Relaxed structures from a DFT study of B on Ga's site at the threading mixed (a+c) dislocation in GaN (P63mc)

They can include metastable forms and reference structures, such as a clean host or a free molecule. Learned potentials proposed many of the starting structures, and made any amorphous part.

The defect in the dipole's cell (BGa335N336), relaxed in r2SCAN:
672
Lattice="19.2073 -19.3712 2.4399 18.9034 19.3712 -3.2153 0 0 10.3674" pbc="T T T"
N 21.718 9.212 -1.77
N 16.976 11.982 -1.834
N 23.345 11.994 -1.787
N 15.52 14.818 -1.782
N 20.183 11.98 -1.742
N 18.743 14.761 -1.639
N 21.929 14.761 -1.624
Ga 28.044 7.449 -1.512
Ga 13.692 10.152 -1.514
Ga 15.301 7.285 -1.365
Ga 26.455 10.163 -1.372
N 20.632 17.533 -1.415
N 17.453 17.562 -1.411
Ga 16.908 10.106 -1.251
Ga 15.361 12.923 -1.269
Ga 24.916 7.424 -1.204
Ga 23.306 10.157 -1.175
Ga 24.945 12.916 -1.181
Ga 26.62 4.716 -1.137
Ga 18.555 7.343 -1.131
Ga 21.763 7.384 -1.084
Ga 20.125 10.127 -1.136
Ga 18.591 12.891 -1.105
Ga 21.785 12.905 -1.077
Ga 17.182 15.687 -0.963
Ga 20.338 4.608 -0.915
Ga 23.512 4.645 -0.946
Ga 20.371 15.668 -0.92
Ga 28.593 2.085 -0.813
Ga 25.459 1.91 -0.715
Ga 19.088 18.447 -0.692
Ga 35.329 0.964 -0.607
Ga 32.192 1.256 -0.614
Ga 19.141 1.82 -0.629
Ga 22.302 1.862 -0.647
Ga 30.303 -0.522 -0.511
Ga 24.218 -0.893 -0.356
Ga 27.356 -0.818 -0.381
N 32.57 4.781 -0.375
N 7.081 4.648 -0.273
Ga 12.849 0.541 -0.125
Ga 34.166 3.777 -0.111
N 10.355 4.583 -0.104
N 8.867 7.409 -0.055
Ga 9.881 0.845 0.036
Ga 6.732 0.915 0.047
Ga 29.532 -3.579 0.052
Ga 3.567 0.919 0.062
N 10.533 10.224 0.117
N 12.122 7.332 0.236
Ga 16.79 -3.8 0.312
Ga 5.446 3.7 0.27
Ga 8.655 3.67 0.338
N 29.552 4.802 0.259
N 13.721 4.412 0.414
N 27.981 7.473 0.427
Ga 7.215 6.479 0.459
N 13.728 10.183 0.46
Ga 11.927 3.58 0.565
N 15.332 7.284 0.608
N 26.408 10.186 0.572
Ga 31.291 -6.332 0.742
N 12.201 -4.771 0.724
Ga 31.187 4.086 0.712
Ga 10.429 6.422 0.65
N 24.893 7.419 0.741
N 16.924 10.115 0.713
N 15.381 12.955 0.696
Ga 15.399 -6.588 0.83
N 26.594 4.691 0.805
N 18.569 7.327 0.831
N 20.121 10.132 0.82
N 23.282 10.168 0.775
N 24.898 12.948 0.768
N 10.644 -7.436 0.882
N 17.128 4.505 0.932
Ga 29.607 6.607 0.879
N 21.763 7.374 0.87
Ga 12.082 9.212 0.891
N 18.581 12.912 0.854
N 21.756 12.928 0.876
N 33.487 -1.665 1.045
N 20.363 4.579 1.045
N 23.523 4.622 1.005
Ga 13.673 6.293 1.032
N 17.141 15.715 0.995
N 20.328 15.701 1.036
N 28.648 2.01 1.137
Ga 28.021 9.275 1.058
Ga 13.692 12.056 1.124
N 7.554 -7.386 1.236
Ga 13.845 -4.063 1.183
N 25.493 1.875 1.243
Ga 15.281 9.172 1.215
Ga 12.278 -6.583 1.332
N 9.226 -4.664 1.268
Ga 33.219 -3.545 1.305
N 32.241 1.325 1.328
N 19.166 1.779 1.33
N 22.331 1.832 1.31
Ga 26.504 6.533 1.308
Ga 24.883 9.249 1.341
N 19.039 18.486 1.262
N 30.3 -0.529 1.413
N 35.356 1.015 1.352
N 16.009 1.639 1.353
Ga 28.193 3.836 1.395
Ga 16.955 6.398 1.414
Ga 18.519 9.192 1.418
Ga 16.947 11.97 1.378
Ga 23.346 11.991 1.447
Ga 10.695 -9.239 1.497
N 6.162 -4.606 1.5
Ga 23.375 6.477 1.516
Ga 21.723 9.222 1.46
Ga 20.167 11.972 1.484
Ga 15.47 14.78 1.461
N 11.2 -1.982 1.564
N 21.077 -0.967 1.645
N 24.238 -0.926 1.598
N 27.368 -0.853 1.564
Ga 15.602 3.511 1.589
Ga 20.194 6.446 1.551
Ga 18.714 14.737 1.59
Ga 21.909 14.745 1.606
N 8.057 -1.847 1.688
N 14.761 -1.363 1.703
N 17.9 -1.058 1.716
Ga 18.811 3.65 1.742
Ga 25.137 3.731 1.668
Ga 9.167 -6.503 1.78
Ga 10.831 -3.821 1.849
N 4.896 -1.831 1.768
Ga 35.15 -0.86 1.789
N 12.831 0.573 1.805
Ga 21.999 3.695 1.76
N 34.144 3.859 1.823
Ga 17.431 17.526 1.814
Ga 20.603 17.51 1.813
N 23.027 -3.714 1.917
N 26.235 -3.675 1.924
Ga 32.103 -0.589 1.909
N 19.87 -3.752 2.008
N 29.536 -3.573 2.026
N 3.595 0.943 2.017
N 6.757 0.943 2.001
N 9.896 0.887 1.988
Ga 23.969 0.947 2.021
Ga 27.154 1.029 1.955
Ga 30.352 1.464 2.008
N 23.069 -14.724 2.13
N 24.82 -6.462 2.147
Ga 7.769 -3.706 2.137
Ga 17.669 0.828 2.1
Ga 20.805 0.908 2.065
Ga 33.845 2.008 2.14
N 19.898 -14.727 2.199
N 21.623 -6.49 2.175
N 16.768 -3.883 2.248
Ga 14.653 0.579 2.249
N 5.473 3.724 2.229
N 21.631 -11.982 2.272
N 24.831 -11.965 2.254
N 23.271 -9.226 2.255
N 26.493 -9.193 2.316
N 28.07 -6.41 2.29
Ga 4.635 -3.691 2.262
Ga 25.878 -1.794 2.329
Ga 29.046 -1.692 2.266
N 8.687 3.706 2.301
N 16.782 -14.664 2.391
N 18.475 -11.972 2.434
N 20.094 -9.249 2.355
N 18.474 -6.54 2.366
Ga 19.553 -1.886 2.427
Ga 22.714 -1.842 2.357
Ga 12.877 -1.398 2.405
Ga 9.705 -1 2.388
N 7.242 6.5 2.421
Ga 19.605 -18.457 2.541
Ga 16.389 -2.036 2.528
Ga 3.349 -0.923 2.501
Ga 6.521 -0.928 2.458
N 11.959 3.604 2.523
N 31.068 3.762 2.524
N 16.939 -9.258 2.617
Ga 24.668 -4.582 2.628
N 10.467 6.442 2.617
Ga 21.476 -15.685 2.733
N 31.358 -6.288 2.713
Ga 21.49 -4.623 2.671
Ga 27.938 -4.492 2.691
Ga 11.563 1.705 2.718
Ga 2.046 1.846 2.745
Ga 8.385 1.824 2.731
Ga 5.214 1.855 2.72
Ga 18.335 -15.683 2.847
N 15.338 -11.938 2.753
Ga 23.241 -7.368 2.83
N 15.34 -6.561 2.768
Ga 18.387 -4.685 2.849
N 29.547 6.542 2.817
Ga 20.064 -12.922 2.945
Ga 23.226 -12.905 2.856
Ga 21.7 -10.153 2.935
Ga 24.88 -10.119 2.909
Ga 20.09 -7.411 2.943
Ga 26.45 -7.316 2.884
Ga 7.104 4.625 2.949
Ga 32.673 4.684 2.873
N 12.118 9.213 2.863
Ga 28.09 -10.097 3.045
N 13.789 -9.24 3.01
N 13.726 -3.779 3.001
N 13.733 6.307 3.01
N 27.972 9.245 2.999
Ga 18.554 -10.165 3.117
Ga 10.361 4.542 3.109
N 13.697 12.092 3.112
Ga 16.94 -12.89 3.181
N 12.206 -11.895 3.198
Ga 16.969 -7.441 3.231
Ga 29.688 -7.252 3.155
N 33.146 -3.55 3.237
Ga 8.859 7.401 3.162
N 15.306 9.18 3.186
N 12.215 -6.526 3.272
Ga 15.317 -4.722 3.325
N 28.098 3.745 3.333
N 26.449 6.49 3.251
N 24.855 9.233 3.287
Ga 10.502 10.238 3.331
N 16.963 11.987 3.342
Ga 15.415 -10.144 3.446
N 10.639 -9.206 3.438
Ga 31.409 -4.45 3.399
N 16.977 6.382 3.379
Ga 12.08 7.313 3.446
N 18.531 9.191 3.379
N 21.715 9.214 3.414
N 20.177 11.982 3.441
N 23.342 11.995 3.397
N 15.447 14.834 3.423
N 15.535 3.524 3.527
Ga 29.698 4.746 3.504
N 20.182 6.424 3.508
N 23.34 6.448 3.466
Ga 13.833 -12.803 3.595
N 25.069 3.682 3.613
Ga 13.757 4.425 3.65
N 18.721 14.764 3.551
N 21.921 14.762 3.561
Ga 13.841 -7.445 3.668
N 9.107 -6.461 3.723
N 35.095 -0.835 3.74
N 18.765 3.621 3.7
N 21.946 3.654 3.713
Ga 28.043 7.45 3.671
Ga 13.677 10.176 3.66
N 10.735 -3.737 3.785
N 32.087 -0.592 3.842
Ga 15.296 7.294 3.817
Ga 26.454 10.164 3.811
N 20.625 17.532 3.77
N 17.441 17.558 3.77
Ga 12.268 -10.107 3.867
N 27.081 0.98 3.912
N 30.29 1.35 3.946
Ga 16.902 10.112 3.93
Ga 15.353 12.94 3.905
Ga 12.35 -4.726 3.97
N 17.616 0.788 4.049
N 20.747 0.86 4.018
N 23.9 0.896 3.976
Ga 26.619 4.716 4.046
Ga 24.915 7.424 3.979
Ga 20.122 10.129 4.047
Ga 23.305 10.158 4.008
Ga 24.943 12.916 4.003
Ga 10.71 -7.416 4.127
N 7.701 -3.657 4.083
N 33.838 2.081 4.088
Ga 17.083 4.555 4.144
Ga 18.552 7.346 4.051
Ga 21.761 7.385 4.1
Ga 18.582 12.893 4.077
Ga 21.781 12.905 4.106
N 4.581 -3.652 4.214
N 28.955 -1.752 4.217
N 14.614 0.551 4.183
Ga 23.51 4.646 4.236
Ga 17.131 15.685 4.2
N 22.652 -1.893 4.31
N 25.814 -1.849 4.281
Ga 33.455 -1.759 4.287
N 12.821 -1.323 4.341
N 9.645 -0.948 4.348
Ga 20.336 4.61 4.268
Ga 20.357 15.668 4.262
N 19.495 -1.941 4.381
N 6.462 -0.881 4.414
Ga 28.588 2.087 4.371
N 19.63 -18.426 4.497
Ga 7.58 -7.385 4.477
Ga 9.256 -4.689 4.511
N 16.383 -2.115 4.479
N 3.295 -0.883 4.455
Ga 22.298 1.863 4.537
Ga 25.453 1.913 4.466
Ga 19.075 18.443 4.49
N 21.429 -4.667 4.622
N 24.616 -4.624 4.584
N 27.874 -4.556 4.644
Ga 35.33 0.964 4.579
Ga 32.196 1.251 4.578
Ga 15.985 1.713 4.575
Ga 19.138 1.821 4.554
N 21.496 -15.662 4.687
Ga 6.155 -4.622 4.736
Ga 30.292 -0.518 4.664
N 11.499 1.789 4.677
N 1.994 1.885 4.699
N 5.168 1.895 4.675
N 8.344 1.873 4.688
N 18.343 -15.65 4.797
N 23.237 -12.889 4.811
N 23.218 -7.388 4.785
N 26.454 -7.334 4.848
N 18.305 -4.744 4.794
Ga 11.148 -2.07 4.797
Ga 24.208 -0.891 4.829
Ga 27.338 -0.804 4.794
N 32.569 4.781 4.81
N 20.058 -12.906 4.895
N 21.685 -10.152 4.886
N 24.888 -10.116 4.867
N 20.043 -7.433 4.89
Ga 8.026 -1.881 4.914
Ga 14.731 -1.283 4.94
Ga 17.878 -0.998 4.938
Ga 21.051 -0.928 4.872
N 7.084 4.654 4.911
N 28.125 -10.089 5.012
Ga 4.868 -1.853 4.997
N 16.912 -12.867 5.123
N 18.519 -10.165 5.062
N 29.749 -7.243 5.146
Ga 22.996 -3.679 5.144
Ga 26.189 -3.636 5.148
Ga 12.848 0.542 5.059
Ga 34.166 3.778 5.073
N 10.355 4.588 5.081
N 8.875 7.426 5.13
N 16.9 -7.473 5.174
Ga 19.854 -3.712 5.24
Ga 9.881 0.845 5.219
Ga 3.568 0.92 5.246
Ga 6.732 0.916 5.23
Ga 18.093 -17.511 5.261
N 15.197 -4.814 5.262
N 31.301 -4.358 5.329
Ga 29.373 -3.486 5.32
N 10.559 10.284 5.305
Ga 19.953 -14.759 5.434
Ga 23.108 -14.749 5.359
N 15.36 -10.162 5.388
Ga 21.622 -6.462 5.408
Ga 24.8 -6.426 5.375
N 29.553 4.805 5.442
N 12.123 7.345 5.421
N 13.766 -12.845 5.535
Ga 21.663 -11.991 5.504
Ga 24.843 -11.969 5.48
Ga 23.278 -9.213 5.484
Ga 26.48 -9.177 5.538
Ga 28.028 -6.348 5.513
Ga 16.788 -3.8 5.495
Ga 5.448 3.702 5.454
Ga 8.656 3.673 5.522
Ga 16.858 -14.712 5.632
Ga 20.121 -9.24 5.592
N 13.766 -7.48 5.608
Ga 18.495 -6.511 5.606
N 13.717 4.417 5.596
Ga 7.22 6.487 5.642
N 27.982 7.474 5.611
N 13.735 10.195 5.634
Ga 18.528 -11.989 5.673
Ga 11.926 3.583 5.749
N 12.205 -10.136 5.807
Ga 10.432 6.429 5.834
N 15.331 7.286 5.79
N 26.409 10.186 5.756
Ga 16.987 -9.268 5.858
N 12.201 -4.771 5.908
Ga 31.185 4.085 5.895
N 24.892 7.421 5.925
N 16.933 10.108 5.896
N 15.435 12.934 5.872
Ga 15.403 -11.974 5.995
Ga 15.399 -6.588 6.013
Ga 31.292 -6.192 6.011
N 26.591 4.696 5.988
N 18.571 7.324 6.014
N 20.123 10.132 6.004
N 23.283 10.168 5.958
N 18.592 12.911 6.037
N 24.899 12.948 5.951
N 10.644 -7.436 6.066
N 17.127 4.505 6.114
Ga 29.608 6.609 6.062
N 21.762 7.375 6.054
Ga 12.087 9.23 6.074
N 21.76 12.928 6.059
N 20.361 4.579 6.228
N 23.518 4.626 6.187
Ga 13.673 6.296 6.215
Ga 28.021 9.276 6.241
N 17.125 15.718 6.166
N 20.324 15.701 6.219
Ga 13.846 -9.27 6.253
N 33.443 -1.752 6.265
N 28.639 2.021 6.319
Ga 13.762 12.047 6.316
Ga 12.274 -11.933 6.441
N 7.553 -7.385 6.42
Ga 13.844 -4.063 6.367
N 25.477 1.89 6.423
Ga 15.288 9.171 6.397
N 19.034 18.484 6.446
Ga 12.277 -6.583 6.516
N 9.225 -4.664 6.452
Ga 32.971 -3.642 6.476
N 35.346 0.997 6.538
N 32.238 1.315 6.515
N 16.008 1.638 6.536
N 19.163 1.779 6.513
N 22.324 1.834 6.493
Ga 26.503 6.536 6.491
Ga 24.884 9.25 6.525
N 30.266 -0.506 6.587
Ga 28.192 3.844 6.577
Ga 16.956 6.397 6.597
Ga 18.524 9.187 6.602
Ga 21.725 9.222 6.644
Ga 16.973 11.957 6.566
Ga 23.349 11.992 6.631
Ga 15.487 14.754 6.615
Ga 10.695 -9.239 6.681
N 6.159 -4.606 6.684
N 11.199 -1.983 6.748
N 27.318 -0.802 6.736
Ga 20.195 6.445 6.735
Ga 23.373 6.48 6.699
Ga 20.175 11.972 6.668
N 21.068 -0.966 6.829
N 24.218 -0.919 6.781
Ga 15.605 3.51 6.775
Ga 18.71 14.737 6.765
Ga 21.907 14.745 6.789
N 8.056 -1.847 6.871
N 14.759 -1.364 6.886
N 17.895 -1.058 6.9
Ga 18.81 3.65 6.926
Ga 21.997 3.696 6.943
Ga 25.132 3.74 6.851
Ga 9.166 -6.503 6.963
Ga 10.83 -3.821 7.033
N 4.893 -1.831 6.952
Ga 35.112 -0.892 6.953
N 12.83 0.572 6.989
N 34.143 3.853 7.007
Ga 17.428 17.522 6.996
Ga 20.602 17.51 6.996
N 23 -3.713 7.1
N 26.159 -3.669 7.103
Ga 32.075 -0.615 7.067
Ga 27.132 1.057 7.139
N 18.04 -17.467 7.214
N 19.859 -3.752 7.191
N 29.245 -3.434 7.158
N 3.592 0.942 7.201
N 6.756 0.942 7.185
N 9.895 0.886 7.171
Ga 20.801 0.908 7.249
Ga 23.961 0.952 7.204
Ga 30.345 1.459 7.185
N 23.071 -14.723 7.314
N 24.817 -6.462 7.333
Ga 7.767 -3.707 7.321
Ga 17.667 0.828 7.283
Ga 33.841 1.999 7.32
N 19.899 -14.725 7.383
N 24.834 -11.961 7.438
N 23.273 -9.227 7.438
N 21.621 -6.491 7.36
N 16.764 -3.883 7.432
Ga 4.631 -3.691 7.446
Ga 14.652 0.578 7.433
N 5.472 3.723 7.412
N 21.632 -11.982 7.456
N 20.095 -9.25 7.539
N 26.498 -9.185 7.5
N 18.473 -6.541 7.55
N 28.077 -6.376 7.482
Ga 22.703 -1.841 7.54
Ga 25.859 -1.787 7.504
Ga 28.978 -1.63 7.467
N 8.687 3.704 7.485
N 16.782 -14.662 7.576
N 18.476 -11.972 7.618
Ga 19.547 -1.886 7.611
Ga 12.876 -1.399 7.589
Ga 9.704 -1 7.572
Ga 6.519 -0.929 7.641
N 7.239 6.496 7.602
Ga 19.606 -18.456 7.726
Ga 16.387 -2.036 7.712
Ga 3.344 -0.925 7.684
N 11.96 3.601 7.707
N 31.069 3.762 7.708
N 16.939 -9.259 7.801
Ga 24.632 -4.582 7.814
N 10.468 6.438 7.801
Ga 21.477 -15.684 7.917
N 15.338 -11.938 7.937
Ga 21.475 -4.625 7.856
Ga 27.877 -4.453 7.888
Ga 11.562 1.704 7.902
Ga 2.042 1.844 7.928
Ga 8.385 1.822 7.915
Ga 5.212 1.853 7.903
Ga 18.336 -15.682 8.032
Ga 23.228 -12.903 8.04
Ga 23.241 -7.371 8.013
N 15.34 -6.561 7.952
Ga 18.381 -4.686 8.034
N 29.547 6.541 8
N 12.125 9.204 8.046
Ga 20.064 -12.921 8.129
Ga 21.7 -10.153 8.119
Ga 24.884 -10.115 8.092
Ga 20.089 -7.412 8.126
Ga 26.459 -7.308 8.063
N 31.484 -6.053 8.086
Ga 7.102 4.621 8.131
Ga 32.674 4.682 8.055
Ga 28.107 -10.07 8.223
N 13.789 -9.24 8.193
N 13.725 -3.779 8.185
N 13.736 6.302 8.194
N 27.972 9.245 8.182
Ga 18.554 -10.165 8.3
Ga 10.361 4.539 8.292
Ga 8.854 7.391 8.343
N 13.752 12.042 8.278
Ga 16.94 -12.889 8.365
N 12.206 -11.894 8.382
Ga 16.969 -7.442 8.415
Ga 29.724 -7.165 8.36
N 32.963 -3.831 8.433
N 26.45 6.489 8.435
N 15.318 9.165 8.369
N 12.215 -6.526 8.456
Ga 15.315 -4.722 8.509
N 28.099 3.745 8.517
N 24.856 9.233 8.471
Ga 10.492 10.201 8.508
Ga 15.415 -10.144 8.63
N 10.639 -9.205 8.622
N 16.982 6.377 8.563
N 23.341 6.447 8.65
Ga 12.082 7.304 8.628
N 18.535 9.188 8.563
N 15.538 3.521 8.712
Ga 29.699 4.745 8.688
N 20.185 6.423 8.692
Ga 13.833 -12.803 8.779
N 25.071 3.681 8.799
Ga 13.76 4.421 8.834
Ga 13.841 -7.445 8.852
N 9.107 -6.461 8.906
B 31.887 -4.745 8.91
N 35.091 -0.849 8.908
N 18.768 3.619 8.884
N 21.948 3.653 8.897
N 10.734 -3.737 8.969
N 32.073 -0.597 9.001
Ga 12.268 -10.106 9.051
N 27.088 0.978 9.104
N 30.295 1.348 9.13
Ga 12.349 -4.726 9.154
N 17.618 0.788 9.233
N 20.75 0.859 9.202
N 23.905 0.896 9.161
Ga 10.71 -7.415 9.31
N 7.7 -3.657 9.267
N 33.838 2.077 9.27
Ga 17.086 4.552 9.329
N 4.58 -3.652 9.398
N 28.979 -1.76 9.44
N 14.615 0.55 9.366
N 22.659 -1.893 9.496
N 25.827 -1.848 9.464
Ga 33.449 -1.71 9.479
N 12.822 -1.324 9.525
N 9.645 -0.948 9.532
N 19.499 -1.94 9.566
N 3.294 -0.883 9.639
N 6.461 -0.882 9.597
N 19.626 -18.43 9.681
Ga 7.58 -7.385 9.661
Ga 9.255 -4.689 9.695
N 16.385 -2.114 9.663
N 21.434 -4.666 9.808
N 24.631 -4.62 9.776
Ga 15.987 1.711 9.759
N 21.494 -15.664 9.87
Ga 6.155 -4.621 9.92
N 27.915 -4.553 9.873
N 11.499 1.787 9.86
N 1.993 1.884 9.882
N 5.167 1.893 9.858
N 8.344 1.871 9.872
N 18.34 -15.657 9.982
N 23.236 -12.89 9.994
N 23.218 -7.388 9.968
N 26.452 -7.339 10.027
N 18.308 -4.743 9.978
Ga 11.148 -2.07 9.981
N 20.057 -12.908 10.079
N 21.685 -10.153 10.07
N 24.887 -10.118 10.05
N 20.043 -7.433 10.074
Ga 8.026 -1.881 10.098
Ga 14.732 -1.283 10.124
Ga 17.881 -0.998 10.122
Ga 21.055 -0.929 10.056
N 18.519 -10.166 10.245
N 28.12 -10.102 10.189
Ga 4.867 -1.853 10.18
N 16.911 -12.869 10.306
N 29.729 -7.289 10.311
N 31.415 -4.532 10.299
Ga 23.005 -3.679 10.33
Ga 26.213 -3.632 10.332
Ga 18.085 -17.521 10.441
N 16.9 -7.473 10.357
N 15.199 -4.814 10.447
Ga 19.857 -3.712 10.424
Ga 23.106 -14.75 10.543
Ga 19.951 -14.762 10.617
N 15.36 -10.162 10.571
Ga 21.623 -6.462 10.591
Ga 24.802 -6.428 10.557
N 13.767 -12.845 10.719
Ga 21.662 -11.992 10.688
Ga 24.842 -11.971 10.663
Ga 23.278 -9.213 10.668
Ga 26.479 -9.182 10.721
Ga 28.024 -6.369 10.695
Ga 16.856 -14.715 10.815
Ga 20.121 -9.24 10.776
N 13.766 -7.48 10.792
Ga 18.496 -6.511 10.79
Ga 18.527 -11.991 10.856
N 12.206 -10.137 10.991
Ga 16.987 -9.269 11.042
Ga 15.404 -11.975 11.178
Ga 13.846 -9.27 11.437
Ga 12.275 -11.934 11.625
N 18.038 -17.471 12.395
